Relaxed structures from a DFT study of As on Al's site in Al7BN8 (Cm)

They can include metastable forms and reference structures, such as a clean host or a free molecule. Learned potentials proposed many of the starting structures, and made any amorphous part.

A periodic cell (Al41AsB6N48), relaxed in r2SCAN:
96
Lattice="9.7657 0 0.0055 4.8829 -9.1373 0.0027 -0.0177 0 -10.5579" pbc="T T T"
Al -0.006 -0.007 -10.554
Al 9.897 -9.107 -10.512
N 12.905 -6.09 -10.524
Al 4.871 -3.038 -10.55
N 8.008 -3.037 -10.537
Al 9.885 -3.04 -10.523
N 7.974 -9.003 -10.44
Al 7.382 -4.562 -9.665
N 5.528 -7.627 -9.627
N 10.359 -7.565 -9.612
Al 12.245 -7.572 -9.63
Al 2.489 -4.595 -9.633
N 10.369 -4.597 -9.635
N 5.494 -4.544 -9.641
Al 7.366 -1.555 -9.643
Al 2.482 -1.457 -9.582
N 5.474 -1.531 -9.633
N 10.373 -1.488 -9.616
As 7.434 -7.402 -9.487
Al 4.963 -4.603 -7.859
Al 9.831 -4.578 -7.852
Al 9.839 -7.673 -7.811
Al 4.957 -7.644 -7.817
N 12.81 -7.523 -7.799
N 3.037 -4.727 -7.788
N 7.92 -4.443 -7.798
N 7.915 -1.669 -7.806
Al 9.829 -1.56 -7.835
N 3.046 -1.464 -7.759
Al 4.955 -1.54 -7.841
N 7.931 -7.959 -7.559
N 5.551 -6.119 -7.002
Al 7.395 -6.141 -7.016
N 10.587 -6.115 -7.011
B 12.222 -6.104 -6.987
Al 2.499 -3.087 -6.956
N 5.706 -3.068 -7.015
B 7.345 -3.064 -7.003
N 10.425 -3.073 -6.984
N 0.81 -0.05 -6.981
N 5.561 -0.043 -6.968
Al 7.395 -0.032 -6.97
B 2.475 -0.09 -6.887
N 12.752 -6.111 -5.396
N 7.867 -3.045 -5.42
Al 4.887 -6.109 -5.283
N 8.017 -6.108 -5.275
Al 9.891 -6.107 -5.254
Al 5.009 -3.054 -5.257
Al 9.764 -3.062 -5.268
N 2.98 -0.075 -5.309
Al 4.879 -0.03 -5.254
N 3.133 -3.061 -5.226
Al 0.126 -0.03 -5.236
N 8.02 -0.018 -5.241
N 10.385 -7.655 -4.36
Al 12.261 -7.662 -4.365
N 5.498 -7.607 -4.364
Al 7.38 -7.606 -4.383
Al 2.502 -4.558 -4.359
N 5.493 -4.604 -4.376
Al 7.373 -4.598 -4.423
N 10.394 -4.561 -4.362
Al 7.381 -1.507 -4.357
Al 2.489 -1.59 -4.301
N 10.372 -1.575 -4.322
N 5.503 -1.52 -4.333
Al 4.953 -7.617 -2.591
Al 9.844 -7.592 -2.589
N 7.929 -7.476 -2.563
N 7.927 -4.635 -2.62
Al 9.844 -4.566 -2.592
Al 4.957 -4.541 -2.597
Al 4.96 -1.527 -2.558
Al 9.835 -1.504 -2.553
N 12.804 -7.74 -2.516
N 3.045 -4.426 -2.51
N 7.919 -1.379 -2.504
N 3.039 -1.623 -2.449
N 5.693 -6.075 -1.785
B 7.36 -6.028 -1.839
N 5.547 -9.118 -1.703
Al 7.381 -9.068 -1.676
N 10.582 -9.122 -1.717
B 12.229 -9.128 -1.715
N 10.448 -6.082 -1.734
Al 12.284 -6.083 -1.7
B 2.457 -3.021 -1.688
N 5.547 -3.043 -1.707
Al 7.389 -3.044 -1.712
N 10.593 -3.037 -1.718
N 7.879 -5.969 -0.399
N 12.757 -9.121 -0.101
N 2.986 -3.011 -0.09
Al 5.035 -6.068 -0.015
Al 9.762 -6.074 -0.031

A periodic cell (Al41AsB6N48, charge -2), relaxed in r2SCAN:
96
Lattice="9.7657 0 0.0055 4.8829 -9.1373 0.0027 -0.0177 0 -10.5579" pbc="T T T"
Al 10.006 -9.109 -10.511
Al 9.775 -6.155 -10.501
Al 4.977 -6.135 -10.527
Al 4.858 -3.071 -10.548
N 8.007 -3.061 -10.542
Al 9.882 -3.06 -10.522
N 8.072 -8.978 -10.438
Al 7.397 -4.597 -9.676
Al 7.343 -1.59 -9.657
N 4.765 -7.714 -9.622
N 10.616 -7.63 -9.636
Al 12.54 -7.585 -9.643
Al 2.464 -4.574 -9.635
N 5.505 -4.575 -9.646
N 10.362 -4.592 -9.621
N 5.466 -1.577 -9.629
N 10.387 -1.502 -9.633
Al 2.501 -1.401 -9.597
As 7.627 -7.259 -9.439
Al 9.852 -7.639 -7.907
Al 4.959 -4.611 -7.869
Al 9.807 -4.587 -7.857
Al 9.833 -1.541 -7.855
Al 4.918 -7.634 -7.833
N 3.041 -4.697 -7.795
N 7.898 -4.414 -7.781
N 7.918 -1.636 -7.822
Al 4.946 -1.531 -7.845
N 3.036 -1.445 -7.759
N 12.762 -7.465 -7.651
N 7.999 -7.947 -7.488
Al 7.4 -6.155 -7.023
B 12.197 -6.151 -6.963
N 5.55 -6.119 -6.995
N 10.569 -6.098 -6.998
Al 2.487 -3.079 -6.973
N 5.691 -3.067 -7.014
B 7.331 -3.073 -7.011
N 10.41 -3.065 -6.99
N 0.812 -0.034 -6.985
N 5.549 -0.036 -6.983
Al 7.371 -0.004 -6.964
B 2.477 -0.057 -6.896
N 12.739 -6.094 -5.351
N 7.852 -3.043 -5.429
Al 4.871 -6.111 -5.283
N 8 -6.1 -5.263
Al 9.873 -6.109 -5.259
Al 4.986 -3.059 -5.262
Al 9.752 -3.064 -5.276
N 2.966 -0.073 -5.29
Al 4.862 -0.017 -5.28
N 3.112 -3.056 -5.234
Al 0.116 -0.025 -5.246
N 8.008 -0.024 -5.231
N 10.375 -7.655 -4.365
Al 12.256 -7.659 -4.35
N 5.489 -7.607 -4.358
Al 7.371 -7.604 -4.375
N 5.477 -4.604 -4.369
Al 7.356 -4.593 -4.426
N 10.371 -4.558 -4.356
Al 2.482 -4.549 -4.35
Al 7.36 -1.516 -4.371
Al 2.478 -1.585 -4.299
N 10.365 -1.575 -4.335
N 5.481 -1.522 -4.349
Al 4.95 -7.627 -2.574
Al 9.837 -7.603 -2.586
N 7.924 -7.482 -2.564
Al 4.947 -4.567 -2.579
N 7.911 -4.632 -2.636
Al 9.822 -4.593 -2.573
Al 4.938 -1.545 -2.567
Al 9.833 -1.519 -2.563
N 12.809 -7.741 -2.522
N 3.036 -4.413 -2.523
N 3.026 -1.624 -2.453
N 7.915 -1.426 -2.549
N 5.699 -6.095 -1.753
B 7.365 -6.032 -1.815
N 5.683 -0.015 -1.765
N 10.433 -6.103 -1.727
Al 12.257 -6.08 -1.711
N 5.538 -3.056 -1.71
Al 7.383 -3.06 -1.715
B 2.453 -3.02 -1.688
N 10.582 -3.049 -1.722
B 7.318 -0.065 -1.717
N 0.671 -0.001 -1.706
Al 7.395 -9.056 -1.635
N 7.966 -5.91 -0.444
N 7.803 -0.129 -0.223
N 2.979 -2.983 -0.095
N 12.876 -5.979 -0.025
Al 9.683 -0.067 -0.02

A periodic cell (Al41AsB6N48, charge -4), relaxed in r2SCAN:
96
Lattice="9.7657 0 0.0055 4.8829 -9.1373 0.0027 -0.0177 0 -10.5579" pbc="T T T"
Al 9.711 -6.195 -10.477
Al 4.997 -6.128 -10.511
Al 9.877 -3.083 -10.521
Al 4.841 -3.049 -10.542
N 8.011 -3.046 -10.511
Al 5.1 -0.033 -10.549
N 10.626 -7.677 -9.657
Al 12.542 -7.614 -9.656
Al 2.455 -4.622 -9.653
Al 2.528 -1.464 -9.677
N 4.802 -7.717 -9.619
Al 7.38 -4.606 -9.604
N 10.359 -4.613 -9.621
N 5.47 -4.548 -9.636
N 5.532 -1.602 -9.607
Al 7.378 -1.573 -9.642
N 10.4 -1.519 -9.644
As 7.65 -7.08 -9.323
Al 9.79 -7.618 -7.948
Al 4.948 -4.574 -7.863
Al 9.774 -4.576 -7.868
Al 4.944 -1.507 -7.862
Al 9.854 -1.515 -7.865
Al 4.937 -7.598 -7.833
N 3.029 -4.699 -7.806
N 7.943 -1.561 -7.805
N 3.04 -1.45 -7.802
N 12.772 -7.44 -7.659
N 7.886 -4.265 -7.714
N 7.995 -7.873 -7.33
Al 7.387 -6.073 -7.08
Al 12.242 -9.098 -6.965
N 5.523 -6.073 -6.975
N 10.567 -6.084 -7.008
B 12.188 -6.13 -6.985
Al 2.484 -3.069 -7.011
N 5.679 -3.023 -6.996
B 7.342 -3.004 -6.981
N 10.409 -3.049 -6.996
N 0.813 -0.006 -6.981
N 5.537 -0.01 -6.993
B 7.349 -9.129 -6.873
N 7.844 -2.994 -5.399
Al 4.861 -6.089 -5.276
Al 9.849 -6.098 -5.279
N 12.732 -6.088 -5.349
N 7.983 -6.044 -5.269
N 3.1 -3.073 -5.271
Al 9.738 -3.055 -5.285
Al 4.971 -3.035 -5.261
N 2.955 -0.084 -5.276
Al 4.846 0 -5.292
Al 0.104 -0.007 -5.249
N 7.996 0 -5.227
N 5.491 -7.591 -4.367
Al 7.379 -7.578 -4.4
N 10.363 -7.639 -4.372
Al 2.469 -4.552 -4.363
N 5.463 -4.579 -4.362
Al 7.342 -4.557 -4.431
N 10.362 -4.551 -4.361
N 10.348 -1.568 -4.354
Al 7.347 -1.489 -4.353
Al 12.244 -7.639 -4.349
Al 2.458 -1.612 -4.341
N 5.469 -1.502 -4.346
N 7.898 -4.608 -2.658
Al 4.968 -7.626 -2.577
Al 9.826 -7.623 -2.58
N 7.922 -7.506 -2.585
Al 4.933 -4.564 -2.571
Al 9.8 -4.612 -2.569
N 2.998 -1.727 -2.559
Al 4.907 -1.542 -2.554
Al 9.835 -1.537 -2.571
N 12.827 -7.74 -2.537
N 3.023 -4.46 -2.542
N 7.926 -1.437 -2.546
N 5.694 -6.088 -1.751
B 7.352 -5.99 -1.786
N 5.741 -0.023 -1.796
N 10.418 -6.122 -1.722
Al 12.245 -6.108 -1.707
B 2.449 -3.065 -1.713
N 5.532 -3.053 -1.706
Al 7.383 -3.067 -1.682
N 10.567 -3.073 -1.733
B 7.338 -0.072 -1.729
N 0.679 -0.015 -1.735
Al 2.533 -0.005 -1.703
N 7.955 -5.752 -0.468
N 3.357 -0.288 -0.176
N 7.851 -0.128 -0.236
N 2.961 -3.098 -0.129
N 12.887 -6.023 -0.032
Al 9.734 -0.066 -0.027

A periodic cell (Al41AsB6N48, charge -3, atomic moments summing to 0.6 μB), relaxed in r2SCAN:
96
Lattice="9.7657 0 0.0055 4.8829 -9.1373 0.0027 -0.0177 0 -10.5579" pbc="T T T"
Al 9.753 -6.173 -10.488
Al 4.987 -6.136 -10.512
Al 4.854 -3.066 -10.542
N 8.007 -3.058 -10.523
Al 9.878 -3.075 -10.519
Al 5.089 -0.007 -10.53
N 4.789 -7.721 -9.616
N 10.611 -7.658 -9.646
Al 12.538 -7.605 -9.648
Al 2.463 -4.599 -9.641
N 5.488 -4.563 -9.637
Al 7.39 -4.599 -9.627
N 10.364 -4.603 -9.617
N 5.499 -1.593 -9.618
Al 7.36 -1.582 -9.648
N 10.392 -1.518 -9.635
Al 2.513 -1.44 -9.64
As 7.622 -7.109 -9.348
Al 9.826 -7.628 -7.922
Al 4.954 -4.591 -7.862
Al 9.792 -4.581 -7.858
Al 4.945 -1.518 -7.852
Al 9.843 -1.53 -7.858
Al 4.927 -7.616 -7.829
N 3.037 -4.697 -7.797
N 7.93 -1.596 -7.811
N 3.036 -1.443 -7.775
N 12.767 -7.452 -7.654
N 7.894 -4.322 -7.735
N 7.998 -7.909 -7.418
Al 12.248 -9.119 -6.96
N 5.536 -6.095 -6.98
Al 7.394 -6.105 -7.05
N 10.569 -6.092 -6.999
B 12.193 -6.142 -6.969
Al 2.487 -3.073 -6.988
N 10.411 -3.057 -6.989
N 5.685 -3.043 -7.002
B 7.339 -3.034 -6.992
N 0.812 -0.021 -6.983
N 5.544 -0.023 -6.985
B 2.475 -0.031 -6.896
N 7.85 -3.018 -5.406
Al 4.868 -6.101 -5.275
N 7.992 -6.074 -5.265
Al 9.862 -6.106 -5.265
N 12.737 -6.092 -5.348
Al 9.747 -3.061 -5.278
Al 4.981 -3.049 -5.259
N 2.962 -0.078 -5.285
Al 4.855 -0.011 -5.284
N 3.108 -3.067 -5.249
Al 0.113 -0.018 -5.246
N 8.004 -0.012 -5.226
N 5.491 -7.601 -4.361
Al 7.376 -7.592 -4.385
N 10.37 -7.65 -4.365
Al 2.476 -4.553 -4.354
N 5.472 -4.593 -4.361
Al 7.352 -4.577 -4.423
N 10.367 -4.557 -4.355
Al 7.356 -1.503 -4.359
Al 12.251 -7.651 -4.346
Al 2.471 -1.599 -4.318
N 10.359 -1.573 -4.342
N 5.478 -1.514 -4.348
Al 4.961 -7.632 -2.573
Al 9.833 -7.618 -2.579
N 7.923 -7.494 -2.571
Al 4.944 -4.572 -2.571
N 7.907 -4.63 -2.64
Al 9.814 -4.606 -2.568
Al 4.929 -1.55 -2.565
Al 9.835 -1.532 -2.566
N 12.819 -7.743 -2.527
N 3.033 -4.441 -2.53
N 3.019 -1.679 -2.507
N 7.921 -1.436 -2.543
B 7.363 -6.027 -1.797
N 5.71 -0.026 -1.776
Al 7.407 -9.109 -1.667
N 5.698 -6.098 -1.745
N 10.429 -6.116 -1.723
Al 12.254 -6.098 -1.707
N 5.538 -3.06 -1.706
Al 7.385 -3.069 -1.696
N 10.577 -3.065 -1.724
B 2.454 -3.047 -1.699
B 7.329 -0.074 -1.717
N 0.675 -0.014 -1.722
N 7.968 -5.838 -0.449
N 7.832 -0.13 -0.227
N 2.975 -3.046 -0.112
N 12.881 -6.006 -0.025
N 3.269 -0.085 -0.037
Al 9.717 -0.071 -0.022

A periodic cell (Al41AsB6N48, charge -1, atomic moments summing to 0.6 μB), relaxed in r2SCAN:
96
Lattice="9.7657 0 0.0055 4.8829 -9.1373 0.0027 -0.0177 0 -10.5579" pbc="T T T"
N 12.901 -6.107 -10.527
Al 9.881 -3.051 -10.519
Al 4.869 -3.038 -10.544
N 8.01 -3.042 -10.522
Al 0.03 0.001 -10.548
Al 4.995 -0.004 -10.528
N 5.514 -7.608 -9.61
N 10.359 -7.586 -9.62
Al 12.243 -7.588 -9.634
Al 2.484 -4.616 -9.64
Al 7.372 -4.581 -9.631
N 10.362 -4.611 -9.629
N 5.479 -4.535 -9.632
Al 7.384 -1.556 -9.635
Al 2.498 -1.482 -9.623
N 5.507 -1.547 -9.624
N 10.379 -1.499 -9.615
As 7.43 -7.246 -9.391
Al 4.956 -4.591 -7.854
Al 9.824 -7.675 -7.82
Al 4.955 -7.622 -7.812
N 12.802 -7.51 -7.792
N 3.029 -4.726 -7.792
Al 9.826 -4.565 -7.848
N 7.921 -4.372 -7.759
N 7.928 -1.641 -7.796
N 3.046 -1.46 -7.774
Al 4.956 -1.533 -7.848
Al 9.839 -1.548 -7.836
N 7.935 -7.927 -7.493
N 5.53 -6.099 -6.983
Al 7.379 -6.11 -7.048
N 10.581 -6.112 -7.014
B 12.217 -6.106 -6.995
Al 2.502 -3.082 -6.97
N 5.703 -3.053 -7.007
B 7.358 -3.051 -6.998
N 10.43 -3.062 -6.98
N 0.81 -0.037 -6.979
N 5.56 -0.038 -6.966
Al 7.393 -0.02 -6.967
B 2.476 -0.069 -6.887
N 12.745 -6.111 -5.392
N 7.865 -3.027 -5.404
Al 4.88 -6.102 -5.273
N 8.007 -6.089 -5.283
Al 9.878 -6.103 -5.261
Al 9.759 -3.057 -5.269
Al 5.006 -3.048 -5.257
N 2.978 -0.08 -5.3
Al 4.875 -0.027 -5.255
N 3.131 -3.07 -5.241
Al 0.124 -0.024 -5.236
N 8.017 -0.01 -5.235
Al 12.256 -7.656 -4.359
N 5.497 -7.602 -4.363
Al 7.381 -7.595 -4.391
N 10.378 -7.649 -4.361
Al 2.496 -4.561 -4.364
N 5.485 -4.595 -4.369
Al 7.365 -4.587 -4.426
N 10.388 -4.558 -4.365
Al 2.484 -1.603 -4.316
N 10.368 -1.572 -4.327
N 5.503 -1.516 -4.334
Al 7.381 -1.501 -4.346
Al 4.964 -7.619 -2.586
Al 9.84 -7.603 -2.583
N 7.93 -7.486 -2.572
N 7.924 -4.624 -2.632
Al 9.836 -4.573 -2.592
Al 4.952 -4.543 -2.59
Al 4.955 -1.533 -2.557
Al 9.841 -1.512 -2.551
N 12.814 -7.744 -2.52
N 3.04 -4.448 -2.52
N 3.035 -1.672 -2.499
N 7.929 -1.385 -2.5
N 5.69 -6.073 -1.779
B 7.357 -6.016 -1.826
N 5.553 -9.126 -1.712
Al 7.397 -9.113 -1.696
N 10.607 -9.131 -1.726
N 10.446 -6.089 -1.735
Al 12.282 -6.097 -1.7
B 2.461 -3.043 -1.7
N 5.548 -3.045 -1.704
Al 7.392 -3.049 -1.696
N 10.591 -3.05 -1.719
B 7.355 0.001 -1.716
N 7.883 -5.893 -0.415
N 12.781 -9.127 -0.101
N 2.982 -3.066 -0.104
Al 5.034 -6.064 -0.002
Al 9.742 -6.091 -0.03
N 3.18 -0.081 -0.02

A periodic cell (Al41AsB6N48, charge +1, atomic moments summing to 0.7 μB), relaxed in r2SCAN:
96
Lattice="9.7657 0 0.0055 4.8829 -9.1373 0.0027 -0.0177 0 -10.5579" pbc="T T T"
Al 4.871 -3.043 -10.554
N 7.972 -9.064 -10.477
Al 9.912 -9.125 -10.524
N 12.898 -6.098 -10.522
N 8.01 -3.035 -10.534
Al 9.887 -3.041 -10.526
N 5.536 -7.637 -9.635
N 10.348 -7.576 -9.619
Al 12.238 -7.578 -9.631
As 7.418 -7.53 -9.569
Al 2.495 -4.598 -9.632
N 10.379 -4.589 -9.63
N 5.494 -4.547 -9.635
Al 7.372 -4.515 -9.639
Al 7.363 -1.554 -9.636
Al 2.475 -1.499 -9.599
N 5.471 -1.54 -9.632
N 10.37 -1.489 -9.621
Al 4.958 -4.595 -7.851
Al 9.84 -4.571 -7.85
Al 4.944 -7.63 -7.817
Al 9.877 -7.645 -7.819
N 12.806 -7.512 -7.803
N 3.041 -4.715 -7.789
N 7.925 -4.461 -7.802
N 7.913 -1.669 -7.798
Al 9.826 -1.558 -7.841
Al 4.953 -1.529 -7.843
N 3.036 -1.428 -7.774
N 7.94 -7.855 -7.639
N 5.549 -6.113 -6.998
Al 7.384 -6.093 -6.965
N 10.594 -6.101 -7.003
B 12.224 -6.089 -6.981
Al 2.498 -3.073 -6.96
N 5.705 -3.062 -7.011
N 10.426 -3.064 -6.984
B 7.333 -3.048 -6.99
N 0.817 -0.031 -7
N 5.552 -0.026 -6.977
Al 7.389 -0.025 -6.971
B 2.449 -0.072 -6.934
N 12.75 -6.102 -5.396
N 7.864 -3.049 -5.407
N 2.978 -0.038 -5.364
Al 4.883 -6.102 -5.274
N 8.023 -6.102 -5.251
Al 5.012 -3.054 -5.251
Al 9.764 -3.058 -5.268
Al 4.883 -0.02 -5.262
Al 9.9 -6.099 -5.244
N 3.136 -3.055 -5.237
Al 0.127 -0.02 -5.241
N 8.02 -0.011 -5.248
N 10.382 -7.651 -4.356
Al 12.261 -7.657 -4.365
N 5.499 -7.601 -4.36
Al 7.378 -7.597 -4.371
N 5.499 -4.604 -4.363
Al 7.378 -4.599 -4.384
N 10.389 -4.553 -4.353
Al 2.501 -4.548 -4.358
Al 7.38 -1.499 -4.359
Al 2.494 -1.578 -4.331
N 10.38 -1.565 -4.337
N 5.501 -1.512 -4.344
Al 4.952 -7.627 -2.588
Al 9.848 -7.597 -2.583
N 7.928 -4.677 -2.553
Al 9.851 -4.574 -2.581
Al 4.96 -4.546 -2.589
Al 4.966 -1.536 -2.569
Al 9.839 -1.511 -2.566
N 12.805 -7.745 -2.514
N 7.927 -7.483 -2.534
N 3.046 -4.431 -2.507
N 3.046 -1.635 -2.475
N 7.923 -1.385 -2.508
N 5.705 -6.09 -1.757
B 7.339 -6.066 -1.8
N 5.546 -9.129 -1.704
Al 7.376 -9.109 -1.711
N 10.584 -9.131 -1.724
B 12.226 -9.131 -1.723
N 10.445 -6.088 -1.721
Al 12.282 -6.089 -1.703
B 2.457 -3.036 -1.703
N 5.551 -3.047 -1.707
Al 7.389 -3.041 -1.705
N 10.595 -3.042 -1.72
N 7.892 -6.001 -0.277
N 12.746 -9.125 -0.1
N 2.989 -3.024 -0.1
Al 5.016 -6.065 -0.005
Al 9.802 -6.07 -0.011
Al 9.757 -0.022 -0.002

A periodic cell (Al41AsB6N48, charge +2), relaxed in r2SCAN:
96
Lattice="9.7657 0 0.0055 4.8829 -9.1373 0.0027 -0.0177 0 -10.5579" pbc="T T T"
Al 5.005 -6.067 -10.553
Al 9.765 -6.084 -10.551
N 12.904 -6.111 -10.507
N 8.01 -3.061 -10.537
Al 9.885 -3.047 -10.536
N 3.14 -0.005 -10.536
Al 5.015 -0.011 -10.541
Al 12.257 -7.653 -9.731
Al 7.471 -7.642 -9.653
Al 7.362 -4.543 -9.65
Al 7.362 -1.578 -9.659
N 5.551 -7.643 -9.612
N 10.389 -7.59 -9.618
Al 2.468 -4.614 -9.636
N 10.364 -4.59 -9.615
N 5.469 -4.549 -9.621
N 5.488 -1.554 -9.631
Al 2.489 -1.485 -9.645
N 10.364 -1.487 -9.623
N 12.994 -7.896 -8.02
As 4.959 -7.695 -7.911
Al 4.927 -4.565 -7.862
Al 9.798 -4.52 -7.857
Al 9.785 -1.573 -7.876
Al 4.965 -1.511 -7.856
N 7.958 -7.738 -7.79
Al 9.897 -7.606 -7.834
N 7.889 -4.48 -7.794
N 7.89 -1.751 -7.793
N 3.044 -1.36 -7.791
N 3.001 -4.67 -7.732
N 5.495 -6.187 -7.05
N 5.714 -9.113 -7.039
B 7.437 -9.122 -6.995
N 10.452 -9.132 -6.989
Al 7.406 -6.113 -6.984
N 10.606 -6.018 -6.965
N 5.684 -3.075 -7.006
B 7.327 -3.078 -6.997
N 10.415 -3.023 -6.978
Al 7.396 -0.125 -6.984
Al 2.485 -2.964 -6.949
B 12.079 -5.683 -6.765
N 7.868 -9.122 -5.413
N 12.716 -6.021 -5.403
N 7.851 -3.053 -5.396
Al 9.773 -9.132 -5.269
N 12.897 -9.132 -5.262
Al 4.852 -6.09 -5.258
N 7.989 -6.085 -5.258
Al 9.746 -3.033 -5.257
Al 4.991 -9.129 -5.224
Al 9.856 -6.073 -5.204
N 3.127 -3.022 -5.237
Al 5.003 -3.038 -5.246
N 5.486 -7.577 -4.37
Al 7.376 -7.576 -4.358
N 10.368 -7.626 -4.356
Al 12.237 -7.642 -4.373
N 5.483 -4.603 -4.372
Al 7.367 -4.594 -4.355
Al 2.501 -1.532 -4.351
N 5.493 -1.492 -4.356
Al 7.372 -1.496 -4.36
N 10.385 -1.529 -4.362
Al 2.475 -4.473 -4.303
N 10.366 -4.526 -4.333
Al 4.948 -7.619 -2.582
Al 9.844 -7.602 -2.567
Al 4.962 -4.556 -2.575
Al 9.828 -4.576 -2.555
Al 4.954 -1.534 -2.573
Al 9.842 -1.51 -2.577
N 12.804 -7.726 -2.542
N 7.924 -7.488 -2.521
N 7.913 -4.706 -2.516
N 3.045 -4.433 -2.495
N 3.037 -1.646 -2.511
N 7.926 -1.406 -2.535
N 5.553 -9.125 -1.719
Al 7.395 -9.134 -1.699
N 5.713 -6.098 -1.73
B 7.35 -6.095 -1.726
N 10.436 -6.089 -1.704
Al 12.275 -6.091 -1.695
Al 7.386 -3.05 -1.705
B 2.454 -3.041 -1.707
N 5.545 -3.047 -1.712
N 10.593 -3.038 -1.727
N 5.713 -0.002 -1.742
B 7.342 -0.03 -1.741
N 7.871 -0.037 -0.186
N 7.881 -6.093 -0.116
N 2.977 -3.053 -0.093
Al 4.876 -3.043 0
Al 9.756 -0.038 -0.029

A periodic cell (Al41AsB6N48), relaxed in r2SCAN:
96
Lattice="9.7657 0 0.0055 4.8829 -9.1373 0.0027 -0.0177 0 -10.5579" pbc="T T T"
Al 5.007 -6.068 -10.545
N 12.9 -6.073 -10.541
N 8.019 -3.042 -10.535
Al 9.898 -3.034 -10.523
Al -0.011 -0.004 -10.544
N 3.136 -0.005 -10.529
Al 5.008 -0.005 -10.539
N 10.33 -7.576 -9.656
Al 12.193 -7.537 -9.674
N 5.552 -7.611 -9.636
Al 7.451 -7.643 -9.621
Al 2.48 -4.584 -9.644
N 10.365 -4.584 -9.623
N 5.483 -4.541 -9.634
Al 7.363 -4.532 -9.644
Al 7.38 -1.554 -9.641
Al 2.509 -1.486 -9.62
N 5.505 -1.55 -9.644
N 10.389 -1.487 -9.616
As 4.797 -7.911 -7.918
Al 4.915 -4.632 -7.87
Al 5.006 -1.533 -7.851
N 7.981 -7.764 -7.784
Al 9.887 -7.611 -7.842
N 12.553 -7.281 -7.815
N 3.01 -4.647 -7.802
N 7.879 -4.477 -7.795
Al 9.794 -4.524 -7.847
N 7.894 -1.696 -7.79
Al 9.818 -1.486 -7.841
N 3.109 -1.411 -7.789
N 5.469 -6.278 -7.075
Al 12.318 -9.096 -7.028
Al 7.374 -6.16 -6.996
N 10.511 -6.025 -6.986
B 12.118 -6.012 -7.028
N 5.7 -3.106 -7.013
B 7.324 -3.073 -7.001
Al 2.498 -3.017 -6.975
N 10.415 -3.016 -6.994
N 5.585 -0.006 -6.993
N 1.049 -0.079 -6.924
B 2.586 -0.04 -6.949
N 12.733 -6.07 -5.386
N 7.874 -3.055 -5.395
N 12.946 -9.12 -5.282
Al 4.854 -6.133 -5.288
N 7.989 -6.101 -5.257
Al 5.016 -3.056 -5.26
Al 9.773 -3.042 -5.272
N 3.071 -0.008 -5.347
Al 4.942 -0.003 -5.268
Al 9.869 -6.078 -5.239
N 3.141 -3.041 -5.248
Al 0.18 -0.014 -5.232
Al 7.404 -7.595 -4.35
N 10.4 -7.626 -4.351
Al 12.276 -7.631 -4.376
N 5.495 -4.624 -4.386
Al 7.377 -4.605 -4.372
Al 2.494 -4.53 -4.364
N 5.536 -1.513 -4.358
Al 7.413 -1.487 -4.383
N 5.519 -7.598 -4.346
N 10.375 -4.536 -4.343
Al 2.527 -1.555 -4.35
N 10.405 -1.556 -4.331
Al 4.967 -7.627 -2.573
Al 9.859 -7.597 -2.572
Al 4.966 -4.561 -2.593
Al 9.845 -4.567 -2.57
Al 4.981 -1.534 -2.583
Al 9.858 -1.506 -2.561
N 12.816 -7.737 -2.52
N 7.941 -7.487 -2.508
N 7.925 -4.696 -2.522
N 3.051 -4.431 -2.522
N 3.061 -1.644 -2.509
N 7.942 -1.389 -2.521
N 5.557 -9.129 -1.695
Al 7.4 -9.136 -1.69
N 10.608 -9.134 -1.735
B 12.234 -9.127 -1.721
N 5.716 -6.092 -1.735
B 7.352 -6.088 -1.715
N 10.44 -6.079 -1.712
Al 12.28 -6.078 -1.711
N 5.557 -3.051 -1.721
B 2.474 -3.039 -1.712
Al 7.398 -3.042 -1.705
N 10.604 -3.038 -1.721
N 12.759 -9.115 -0.102
N 7.873 -6.08 -0.121
N 2.994 -3.037 -0.116
Al 9.764 -6.068 -0.004
Al 4.892 -3.043 -0.002
